Relaxed structures from a DFT study of these cases:
- an O vacancy with added 2 H near the interface of amorphous Al2O3 on amorphous InGa3Zn2O8
- an O vacancy near the interface of amorphous Al2O3 on amorphous InGa3Zn2O8

They can include metastable forms and reference structures, such as a clean host or a free molecule. Learned potentials proposed many of the starting structures, and made any amorphous part.

A periodic cell (Al52Ga30H2In10O157Zn20, charge +4), relaxed in r2SCAN:
271
Lattice="11 0 0 0 11 0 0 0 25.3497" pbc="T T T"
Ga 8.356 3.864 0.24
O 7.859 9.362 0.254
O 0.335 9.887 0.299
In 2.549 3.893 0.453
Zn 7.394 0.277 0.59
Zn 3.654 0.678 0.739
O 5.596 7.165 0.668
Ga 9.612 9.112 0.931
Ga 5.573 5.224 0.975
Ga 3.506 7.328 1.033
O 8.975 5.442 1.095
O 5.84 3.206 1.21
O 3.718 5.444 1.218
O 1.571 7.705 1.227
In 0.019 6.18 1.251
O 9.065 2.803 1.588
O 3.056 2.301 1.724
Zn 0.003 2.865 1.703
O 0.456 0.99 1.77
O 3.374 10.084 1.774
Zn 1.523 9.668 1.909
O 6.299 0.373 2.216
O 9.053 10.531 2.16
O 9.912 7.795 2.321
O 0.82 4.475 2.352
Ga 6.096 2.124 2.632
Zn 8.329 6.463 2.646
O 6.075 5.523 2.812
O 4.019 7.806 2.834
Ga 10.386 0.352 3.128
O 7.285 8.011 3.089
Zn 8.746 3.762 3.165
Ga 5.688 7.274 3.437
In 7.355 10.022 3.436
Ga 2.882 2.02 3.502
Ga 3.953 9.886 3.49
O 0.47 9.828 3.627
O 7.37 2.535 3.913
O 4.715 2.598 3.895
Zn 4.779 4.623 3.866
O 0.996 6.741 3.915
Ga 10.749 8.084 3.949
Ga 1.305 4.85 4.094
O 2.972 0.36 4.189
O 8.884 5.323 4.173
O 10.145 1.797 4.293
Zn 2.832 7.159 4.32
O 5.512 9.788 4.476
O 1.811 2.971 4.63
O 3.162 5.242 4.705
O 8.635 10.7 4.969
Ga 8.432 1.576 5.117
O 3.047 8.899 5.092
Zn 1.69 10.332 5.146
O 5.334 7.223 5.295
Ga 5.583 2.569 5.562
O 6.042 4.362 5.617
O 10.132 8.066 5.653
Zn 10.913 2.885 5.798
O 0.6 4.758 5.867
In 8.004 5.047 6.022
Ga 4.688 8.847 6.011
O 6.79 1.303 6.127
O 8.886 2.986 6.388
In 2.554 3.959 6.532
Zn 5.004 5.835 6.537
Zn 10.887 6.428 6.601
In 9.214 9.616 6.682
O 4.18 2.521 6.784
O 0.849 10.338 6.824
O 4.615 10.456 7.055
Ga 6.388 10.886 7.218
O 9.21 5.92 7.401
O 7.204 9.27 7.414
O 1.125 2.554 7.495
O 1.388 7.123 7.662
Zn 1.694 0.707 7.821
O 3.724 5.138 7.815
O 9.127 0.398 7.949
O 6.466 5.897 7.893
O 4.359 8.093 7.887
Ga 1.046 8.855 7.955
In 8.156 2.259 8.245
Ga 4.554 1.968 8.485
O 10.231 9 8.483
O 6.25 1.189 8.633
Zn 3.024 6.757 8.73
Ga 3.985 9.835 8.753
In 6.254 7.841 8.866
O 3.298 0.763 8.988
Ga 5.571 4.808 9.146
Zn 8.792 5.214 9.086
Ga 0.45 2.745 9.228
O 2.215 9.501 9.218
O 9.745 3.329 9.36
O 7.277 3.884 9.499
Ga 9.835 10.966 9.64
O 0.468 0.91 9.723
O 4.538 3.309 9.753
Ga 9.596 8.017 9.884
O 5.398 9.696 10.039
O 1.544 3.949 10.117
O 4.929 6.316 10.062
O 7.858 7.551 10.087
O 10.046 6.283 10.33
Zn 6.56 0.289 10.384
O 8.389 0.963 10.454
Zn 2.19 0.114 10.566
O 2.192 7.079 10.675
Ga 3.123 3.334 10.939
O 10.045 9.544 10.917
In 0.822 5.641 11.079
In 8.668 2.886 11.201
O 2.495 1.779 11.69
Zn 8.101 6.497 11.77
O 5.494 1.032 11.86
Ga 4.587 6.343 11.854
O 2.961 9.958 11.923
O 3.526 4.735 12.087
Ga 2.273 8.304 12.053
O 10.507 2.61 12.215
Zn 4.812 10.222 12.18
O 8.424 4.636 12.272
O 6.254 6.86 12.455
Ga 1.02 1.553 12.767
Ga 10.131 9.373 12.752
O 3.626 7.44 13.023
O 0.2 5.458 13.101
O 8.666 8.059 13.053
O 0.624 8.187 13.097
Ga 5.971 1.997 13.273
H 8.096 10.45 13.33
O 0.62 10.819 13.307
O 7.848 2.224 13.462
Al 10.74 3.818 13.511
O 9.026 10.722 13.484
O 5.918 3.805 13.564
Ga 6.859 8.138 13.635
O 6.297 9.97 13.655
Al 7.758 4.131 13.829
Zn 4.028 4.195 13.811
O 1.188 2.932 13.999
Al 0.409 6.813 14.233
Ga 8.915 1.23 14.593
O 9.435 3.766 14.695
O 7.488 5.598 14.816
Al 3.552 7.41 14.847
Al 1.591 10.349 14.766
O 2.996 9.207 14.95
O 5.407 1.43 15.007
O 4.167 5.683 15.122
O 1.919 6.542 15.052
O 5.802 7.6 15.128
Al 6.233 10.864 15.226
O 2.139 0.854 15.369
O 3.265 3.386 15.522
O 10.232 7.11 15.528
O 10.381 1.655 15.722
Al 1.63 2.471 15.699
Al 5.864 5.779 15.657
O 7.846 0.326 15.853
Al 2.46 5.057 15.887
Al 8.568 6.461 15.961
O 0.339 9.739 16.008
O 8.218 8.312 16.104
H 10.639 0.818 16.15
Al 4.775 2.67 16.211
O 0.797 4.117 16.195
Al 9.93 8.698 16.386
O 5.539 9.816 16.407
Al 9.905 3.57 16.468
O 5.848 4.079 16.493
Al 3.847 9.425 16.524
O 3.865 7.695 16.834
Al 6.505 8.29 16.751
O 8.16 2.725 16.966
O 8.984 5.061 16.993
O 6.815 6.397 17.133
Al 7.359 4.234 17.428
Al 7.938 1.078 17.523
O 2.778 10.339 17.471
O 2.621 5.296 17.598
O 4.345 1.874 17.688
O 1.589 2.289 17.663
Al 1.121 9.649 17.744
Al 2.773 1.004 18.138
Al 2.867 6.979 18.12
O 10.409 3.363 18.249
Al 1.203 4.291 18.242
O 1.399 7.966 18.152
O 10.189 9.028 18.177
O 6.541 0.5 18.363
O 9.444 0.724 18.392
O 6.842 8.518 18.464
O 0.148 5.691 18.554
O 0.867 0.098 18.711
Al 10.989 1.724 18.662
Al 9.499 5.027 18.996
Al 7.277 6.821 18.952
O 9.029 6.834 19.05
Al 10.814 7.367 19.024
O 7.568 4.704 19.105
Al 5.235 1.465 19.279
Al 9.546 10.242 19.422
O 4.661 9.297 19.583
Al 6.389 9.914 19.584
O 3.494 6.769 19.723
O 3.45 0.892 19.767
O 1.951 4.169 19.978
O 5.984 6.362 20.062
O 6.081 2.797 20.171
O 8.052 10.14 20.245
O 0.571 1.841 20.32
Al 1.05 0.077 20.594
Al 6.196 4.607 20.55
Al 4.921 7.776 20.576
O 2.156 9.682 20.632
O 5.721 0.358 20.663
O 9.871 4.694 20.691
O 0.245 7.439 20.715
Al 3.009 5.426 20.752
Al 3.849 10.384 20.759
O 10.494 10.292 20.867
Al 1.427 3.014 21.25
O 4.427 4.525 21.337
O 6.365 8.664 21.309
Al 6.689 1.654 21.588
Al 0.141 5.768 21.602
Al 1.804 8.106 21.578
O 1.911 6.201 21.893
O 3.689 8.184 21.876
Al 7.698 9.597 21.92
O 8.366 2.333 21.957
O 7.266 4.857 22.023
Al 8.93 4.179 22.12
O 2.774 2.42 22.271
O 1.095 0.352 22.363
O 0.542 3.984 22.389
O 3.975 10.89 22.542
Al 4.219 3.367 22.676
Al 10.688 10.154 22.695
O 7.107 0.1 22.795
O 9.159 9.036 22.778
O 5.706 2.433 22.864
O 9.867 5.941 22.851
Al 2.574 0.813 23.099
O 0.89 8.771 23.068
O 5.081 6.349 23.33
Al 6.655 5.748 23.437
Al 4.291 7.861 23.484
Al 5.457 10.786 23.541
Al 8.784 1.694 23.579
Al 9.341 7.435 23.587
O 9.37 3.562 23.911
O 10.072 0.514 23.956
O 7.651 7.101 24.021
Al 0.14 3.966 24.075
O 5.514 9.09 24.056
O 4.12 3.468 24.442
O 2.991 7.994 24.657
O 2.223 0.554 24.763
Al 5.78 2.596 24.769
O 6.722 4.575 24.814
Al 1.167 8.366 24.816
O 7.597 1.956 24.88
O 5.26 0.821 24.964
O 0.998 5.176 25.002
O 10.357 7.698 25.021
O 0.639 2.607 25.092
Al 6.67 8.182 25.06
Al 0.513 0.749 25.273

A periodic cell (Al52Ga30H2In10O157Zn20, charge +2), relaxed in r2SCAN:
271
Lattice="11 0 0 0 11 0 0 0 25.3497" pbc="T T T"
Ga 8.333 3.887 0.246
O 7.856 9.372 0.211
O 0.299 9.917 0.286
In 2.532 3.901 0.421
Zn 7.464 0.299 0.607
Zn 3.623 0.65 0.677
O 5.597 7.203 0.673
Ga 9.591 9.107 0.9
Ga 5.546 5.25 0.952
Ga 3.476 7.358 0.997
O 3.692 5.474 1.146
O 8.961 5.465 1.072
O 5.824 3.197 1.198
In 10.995 6.207 1.205
O 1.54 7.73 1.181
O 9.001 2.811 1.603
O 3.021 2.28 1.661
Zn 10.942 2.885 1.677
O 3.319 10.068 1.722
O 0.394 1.008 1.765
Zn 1.464 9.68 1.899
O 8.991 10.546 2.116
O 6.256 0.336 2.154
O 0.789 4.486 2.291
O 9.865 7.79 2.29
Ga 6.011 2.076 2.602
Zn 8.296 6.385 2.678
O 6.007 5.51 2.795
O 3.964 7.797 2.808
Ga 10.3 0.372 3.117
O 7.271 7.959 3.129
Zn 8.684 3.61 3.273
Ga 2.803 1.985 3.434
Ga 5.637 7.264 3.423
Ga 3.878 9.834 3.45
In 7.293 9.989 3.401
O 0.381 9.828 3.586
O 4.628 2.526 3.858
Zn 4.749 4.561 3.865
O 0.949 6.742 3.88
Ga 10.692 8.077 3.927
O 7.241 2.412 3.954
Ga 1.247 4.836 4.036
O 2.884 0.321 4.119
O 8.74 5.221 4.22
O 9.972 1.822 4.266
Zn 2.797 7.135 4.332
O 5.448 9.732 4.397
O 1.713 2.931 4.541
O 3.087 5.199 4.635
O 8.598 10.649 4.928
O 2.991 8.894 5.073
Zn 1.62 10.31 5.104
Ga 8.285 1.482 5.205
O 5.209 7.174 5.26
Ga 5.487 2.429 5.545
O 5.892 4.254 5.587
O 10.034 8.007 5.617
Zn 10.742 2.882 5.763
O 0.487 4.705 5.777
Ga 4.678 8.852 5.996
In 7.813 4.984 6.08
O 6.667 1.182 6.223
O 8.755 2.894 6.448
In 2.431 3.877 6.452
Zn 4.818 5.774 6.494
Zn 10.734 6.328 6.545
In 9.013 9.501 6.645
O 4.036 2.448 6.715
O 0.57 10.335 6.668
O 4.548 10.444 7.032
O 7.001 9.082 7.193
O 0.972 2.473 7.395
O 9.104 5.82 7.399
O 1.226 7.087 7.545
Ga 6.331 10.791 7.504
Zn 1.562 0.608 7.69
O 3.504 5.101 7.729
O 6.314 5.79 7.782
O 4.213 8.027 7.831
Ga 0.82 8.811 7.755
O 8.639 0.212 8.046
In 7.97 2.246 8.336
Ga 4.389 1.944 8.432
O 10.064 8.981 8.476
Zn 2.848 6.725 8.624
O 6.076 1.232 8.749
Ga 3.845 9.78 8.695
In 6.143 7.748 8.776
O 3.103 0.764 8.91
O 2.013 9.524 8.922
Ga 0.335 2.714 9.119
Ga 5.529 4.744 9.168
Zn 8.749 5.224 9.159
O 9.633 3.265 9.373
O 7.2 3.902 9.502
O 0.163 0.863 9.626
O 5.528 9.727 9.59
O 4.41 3.285 9.702
Ga 9.522 10.914 9.701
O 7.813 7.23 9.915
Ga 9.514 7.906 9.857
O 1.491 3.853 10.029
O 4.927 6.262 10.021
O 10.194 6.264 10.229
Zn 1.831 0.09 10.355
Zn 6.244 0.278 10.581
O 8.196 1.004 10.567
O 2.336 6.956 10.711
Ga 3.028 3.231 10.94
O 9.714 9.457 10.975
In 0.832 5.53 11.165
In 8.693 2.9 11.314
O 2.984 9.881 11.31
O 2.263 1.676 11.642
H 0.373 2.979 11.714
Ga 4.225 6.441 11.729
Zn 7.596 6.401 11.704
Ga 2.209 8.408 11.965
O 5.262 1.073 12.073
O 10.662 3.522 12.082
O 3.464 4.658 12.066
O 8.163 4.66 12.2
O 5.899 7.038 12.393
Zn 3.579 0.259 12.549
Ga 9.773 8.903 12.753
O 0.562 8.236 12.924
O 8.383 7.788 13.002
Ga 0.788 1.168 13.092
O 3.411 7.531 13.074
O 0.654 5.584 13.247
Ga 6.212 1.829 13.418
O 8.095 2.13 13.447
Ga 6.628 8.287 13.559
O 1.964 10.836 13.646
O 6.037 3.65 13.68
Zn 4.185 4.186 13.756
O 6.63 10.088 13.795
Al 0.144 4.044 13.93
Al 7.828 4.14 13.852
O 1.293 2.696 13.97
Al 0.743 7.007 14.259
O 9.884 9.893 14.396
H 10.827 10.134 14.351
Ga 9.456 1.187 14.598
O 9.507 3.983 14.632
O 7.5 5.627 14.818
Al 3.778 7.545 14.902
O 4.236 5.738 15.022
O 5.579 1.377 15.143
O 5.823 7.637 15.153
O 3.566 9.316 15.214
O 2.112 6.843 15.296
O 10.386 7.229 15.34
Al 2.22 10.446 15.347
Al 6.525 10.855 15.351
O 3.33 3.452 15.466
O 0.879 4.343 15.727
Al 5.895 5.829 15.678
Al 8.796 6.488 15.734
Al 1.545 2.566 15.785
Al 2.58 5.158 15.839
O 8.158 0.429 15.851
O 2.381 1.037 16.037
O 10.605 1.976 15.976
O 8.368 8.229 16.117
Al 10.066 8.888 16.123
O 0.748 9.654 16.063
Al 4.834 2.724 16.168
Al 9.826 3.593 16.443
O 5.853 4.158 16.5
O 5.87 9.801 16.574
Al 6.722 8.227 16.792
Al 4.226 9.332 16.929
O 8.147 2.887 16.965
O 9.051 5.202 16.95
O 4.12 7.604 17.06
O 6.781 6.389 17.21
Al 7.371 4.44 17.397
Al 8.051 1.217 17.486
O 2.936 10.249 17.547
O 2.649 5.288 17.588
O 4.417 1.979 17.666
O 1.647 2.635 17.748
Al 1.235 9.644 17.819
Al 2.783 1.096 17.912
O 10.285 9.123 18.087
O 10.42 3.512 18.211
Al 2.924 6.947 18.162
O 6.646 0.611 18.336
O 1.497 7.978 18.268
O 9.486 0.841 18.439
Al 1.312 4.355 18.404
Al 0.03 1.837 18.498
O 6.992 8.529 18.521
O 1.003 0.253 18.555
O 0.24 5.755 18.583
Al 9.581 5.081 18.97
Al 7.362 6.825 18.995
Al 10.863 7.438 19.008
O 7.624 4.788 19.113
O 9.112 6.88 19.114
Al 5.261 1.551 19.206
Al 9.573 10.303 19.336
O 4.73 9.349 19.471
Al 6.472 9.992 19.513
O 3.462 0.962 19.645
O 3.543 6.777 19.779
O 1.994 4.271 20.103
O 6.043 6.422 20.111
O 0.579 1.934 20.217
O 6.097 2.862 20.166
O 8.106 10.226 20.235
Al 1.112 0.191 20.458
Al 6.235 4.661 20.547
Al 4.965 7.839 20.538
O 5.729 0.413 20.597
O 2.204 9.761 20.558
Al 3.896 10.491 20.637
O 9.921 4.733 20.683
O 0.291 7.491 20.721
O 10.583 10.324 20.743
Al 3.058 5.502 20.873
Al 1.416 3.028 21.254
O 6.363 8.761 21.302
O 4.479 4.578 21.392
Al 6.701 1.709 21.538
Al 1.834 8.186 21.537
Al 0.175 5.82 21.593
O 3.716 8.243 21.837
O 8.378 2.377 21.931
Al 7.724 9.66 21.878
O 7.294 4.888 22.031
O 1.927 6.279 21.975
Al 8.965 4.221 22.099
O 1.101 0.452 22.252
O 2.789 2.45 22.256
O 0.535 3.994 22.401
O 3.992 10.934 22.469
Al 10.727 10.223 22.579
Al 4.239 3.373 22.664
O 9.194 9.086 22.708
O 7.129 0.153 22.765
O 9.879 5.981 22.831
O 5.725 2.444 22.852
Al 2.576 0.826 23.04
O 0.928 8.879 23.031
Al 6.657 5.776 23.428
O 5.093 6.413 23.355
Al 8.759 1.708 23.543
Al 9.34 7.485 23.532
Al 4.286 7.92 23.451
Al 5.463 10.827 23.487
O 10.081 0.552 23.894
O 9.348 3.592 23.915
O 7.656 7.141 23.985
O 5.505 9.139 24.037
Al 0.117 3.978 24.072
O 4.123 3.484 24.426
O 2.983 8.045 24.626
O 2.182 0.549 24.698
Al 5.766 2.593 24.761
O 6.706 4.608 24.817
Al 1.157 8.423 24.773
O 5.217 0.841 24.916
O 7.59 1.959 24.869
O 0.985 5.188 24.98
O 10.358 7.734 24.966
Al 6.652 8.205 25.025
O 0.613 2.619 25.092
Al 0.485 0.766 25.245

A periodic cell (Al52Ga30H2In10O157Zn20, charge +2), relaxed in r2SCAN:
271
Lattice="11 0 0 0 11 0 0 0 25.3497" pbc="T T T"
Ga 8.305 3.906 0.242
O 7.829 9.367 0.201
O 0.271 9.91 0.276
In 2.506 3.912 0.428
Zn 7.468 0.299 0.632
O 5.558 7.206 0.64
Zn 3.59 0.662 0.696
Ga 9.565 9.108 0.892
Ga 5.524 5.259 0.95
Ga 3.467 7.371 0.984
O 3.671 5.482 1.148
O 8.936 5.482 1.067
O 5.807 3.214 1.193
In 10.978 6.213 1.216
O 1.529 7.735 1.169
O 8.982 2.83 1.589
O 2.997 2.293 1.667
Zn 10.925 2.877 1.686
O 3.3 10.064 1.719
O 0.36 1 1.763
Zn 1.44 9.687 1.89
O 8.961 10.557 2.099
O 6.245 0.356 2.174
O 0.769 4.484 2.288
O 9.848 7.804 2.287
Ga 6.018 2.102 2.599
Zn 8.268 6.42 2.664
O 6.002 5.545 2.786
O 3.952 7.808 2.807
Ga 10.266 0.369 3.127
O 7.244 7.99 3.118
Zn 8.694 3.672 3.247
Ga 2.814 2.005 3.444
Ga 3.861 9.839 3.446
In 7.274 10.011 3.431
Ga 5.619 7.291 3.454
O 0.37 9.84 3.576
O 4.635 2.562 3.849
O 7.255 2.476 3.931
Zn 4.746 4.597 3.858
O 0.929 6.748 3.856
Ga 10.679 8.09 3.926
Ga 1.236 4.843 4.03
O 2.889 0.335 4.115
O 9.994 1.87 4.24
O 8.756 5.274 4.202
Zn 2.774 7.144 4.32
O 5.421 9.724 4.413
O 1.716 2.941 4.546
O 3.077 5.213 4.603
O 8.654 10.697 4.878
O 2.944 8.905 5.073
Zn 1.599 10.362 5.1
Ga 8.312 1.535 5.165
O 5.181 7.195 5.285
Ga 5.527 2.484 5.519
O 5.928 4.306 5.572
O 10.044 8.042 5.621
Zn 10.779 2.883 5.774
O 0.494 4.725 5.774
Ga 4.599 8.863 6.014
O 6.678 1.171 6.112
In 7.858 5.027 6.074
O 8.763 2.936 6.425
In 2.454 3.893 6.434
Zn 4.854 5.774 6.523
Zn 10.779 6.372 6.535
In 9.139 9.626 6.649
O 0.539 10.37 6.65
O 4.093 2.496 6.704
O 4.532 10.476 7.035
O 7.121 9.195 7.237
O 1.035 2.487 7.396
O 9.158 5.846 7.388
Ga 6.314 10.842 7.398
O 1.268 7.126 7.558
O 3.48 5.15 7.695
Ga 0.866 8.848 7.744
Zn 1.565 0.584 7.801
O 6.378 5.838 7.779
O 4.251 8.084 7.856
O 8.898 0.337 8.005
In 8.095 2.277 8.345
Ga 4.478 2.023 8.419
O 10.133 9.019 8.494
Zn 2.908 6.767 8.61
O 6.171 1.27 8.669
In 6.217 7.828 8.759
O 2.039 9.705 8.826
Ga 3.883 9.858 8.752
O 3.201 0.882 8.991
Ga 0.444 2.812 9.123
Ga 5.713 4.835 9.229
Zn 8.893 5.272 9.161
O 9.743 3.348 9.367
O 7.339 3.947 9.547
O 5.565 9.761 9.611
O 0.305 0.968 9.652
O 4.573 3.392 9.658
Ga 9.667 10.981 9.691
O 7.881 7.266 9.906
Ga 9.572 7.971 9.884
O 5.027 6.341 10.029
O 1.62 3.915 10.054
O 10.279 6.328 10.241
Zn 6.349 0.311 10.518
Zn 1.973 0.364 10.497
O 8.278 1.081 10.48
O 2.437 7.061 10.726
Ga 3.225 3.37 10.913
O 9.734 9.536 10.963
In 0.952 5.61 11.122
In 8.694 2.955 11.287
O 3.04 9.97 11.264
Zn 7.68 6.512 11.719
Ga 4.294 6.556 11.735
O 2.657 1.879 11.81
H 0.253 2.665 11.827
Ga 2.264 8.528 12.018
O 5.45 1.04 12.064
O 10.649 3.369 12.095
O 3.611 4.769 12.081
O 8.232 4.728 12.201
O 5.965 7.065 12.445
Zn 3.769 0.259 12.586
Ga 9.813 9.105 12.781
O 0.577 8.243 12.886
Ga 0.688 0.513 12.956
O 8.412 7.946 12.979
O 3.477 7.637 13.1
H 1.97 2.396 13.19
O 0.656 5.495 13.181
Ga 6.379 1.685 13.477
O 8.249 1.827 13.461
Ga 6.656 8.332 13.614
O 6.212 3.542 13.661
Zn 4.413 4.211 13.716
O 2.183 10.71 13.685
Al 0.088 3.944 13.845
Al 7.85 4.273 13.844
O 1.225 2.427 13.868
O 6.504 10.121 13.915
Al 0.732 6.957 14.165
O 9.771 10.099 14.376
O 9.469 3.991 14.598
Ga 9.25 0.904 14.775
O 7.485 5.694 14.83
O 4.264 5.725 14.999
Al 3.777 7.543 14.952
O 5.542 1.383 15.175
O 2.092 6.76 15.218
O 10.347 7.243 15.196
O 5.846 7.659 15.209
O 3.329 3.4 15.348
O 3.584 9.245 15.391
Al 2.243 10.352 15.434
Al 6.348 10.821 15.497
O 0.881 4.204 15.569
Al 2.572 5.082 15.742
Al 5.883 5.871 15.73
O 10.516 1.898 15.81
Al 1.507 2.466 15.757
Al 8.807 6.501 15.765
Al 10.048 8.966 15.83
O 7.996 0.311 16.035
O 2.361 0.985 16.046
O 8.403 8.243 16.146
O 0.7 9.624 16.089
Al 4.789 2.717 16.181
Al 9.752 3.513 16.388
O 5.821 4.164 16.499
O 5.789 9.75 16.727
Al 6.754 8.24 16.826
O 9.038 5.154 16.923
O 8.095 2.839 16.953
O 4.096 7.473 17.102
O 6.808 6.382 17.234
Al 4.185 9.221 17.219
Al 7.349 4.415 17.393
O 2.581 5.189 17.506
Al 7.967 1.202 17.588
O 2.832 10.206 17.581
O 4.343 1.983 17.686
O 1.575 2.584 17.715
Al 2.714 1.045 17.922
Al 1.12 9.589 17.862
Al 2.849 6.827 18.138
O 10.374 3.457 18.158
O 1.472 7.907 18.247
O 10.305 9.103 18.26
O 6.555 0.608 18.398
Al 1.279 4.295 18.395
O 9.434 0.833 18.483
O 0.943 0.241 18.582
Al 10.978 1.805 18.551
O 0.22 5.702 18.591
O 7.007 8.503 18.564
Al 9.56 5.028 18.965
Al 7.35 6.792 19.011
Al 10.825 7.414 19.006
O 7.598 4.725 19.113
O 9.092 6.81 19.114
Al 5.171 1.526 19.238
O 4.659 9.301 19.355
Al 9.54 10.283 19.39
Al 6.429 9.959 19.537
O 3.391 0.923 19.659
O 3.51 6.704 19.75
O 1.981 4.227 20.089
O 6.015 6.379 20.102
O 0.54 1.932 20.245
O 6.049 2.813 20.19
O 8.053 10.255 20.264
Al 1.073 0.179 20.483
Al 6.201 4.616 20.547
Al 4.915 7.784 20.485
O 5.626 0.354 20.617
O 2.144 9.732 20.553
Al 3.845 10.44 20.649
O 9.9 4.676 20.681
O 0.248 7.456 20.724
O 10.529 10.355 20.805
Al 3.027 5.464 20.875
O 6.297 8.768 21.222
Al 1.399 3.013 21.271
O 4.45 4.546 21.392
Al 1.778 8.165 21.531
Al 6.656 1.654 21.555
Al 0.143 5.794 21.592
O 3.688 8.245 21.784
O 8.334 2.352 21.942
Al 7.663 9.64 21.885
O 7.26 4.867 22.023
O 1.905 6.264 21.966
Al 8.924 4.196 22.093
O 1.077 0.444 22.275
O 2.768 2.434 22.269
O 0.534 3.999 22.41
O 3.936 10.898 22.491
Al 10.683 10.224 22.608
Al 4.214 3.356 22.676
O 9.14 9.073 22.714
O 7.06 0.127 22.758
O 9.84 5.964 22.82
O 5.688 2.414 22.864
O 0.884 8.863 23.027
Al 2.546 0.817 23.062
O 5.061 6.412 23.3
Al 6.622 5.771 23.412
Al 4.255 7.919 23.413
Al 9.311 7.47 23.529
Al 5.411 10.824 23.503
Al 8.744 1.724 23.56
O 10.047 0.549 23.91
O 9.325 3.584 23.907
O 7.621 7.136 23.965
O 5.484 9.124 24.003
Al 0.094 3.98 24.076
O 4.1 3.485 24.434
O 2.96 8.042 24.599
O 2.153 0.549 24.719
Al 5.738 2.58 24.769
O 6.682 4.618 24.808
Al 1.132 8.414 24.768
O 5.179 0.834 24.932
O 7.559 1.949 24.872
O 0.957 5.194 24.983
O 10.331 7.724 24.962
Al 6.627 8.206 25.009
O 0.587 2.62 25.091
Al 0.456 0.765 25.255
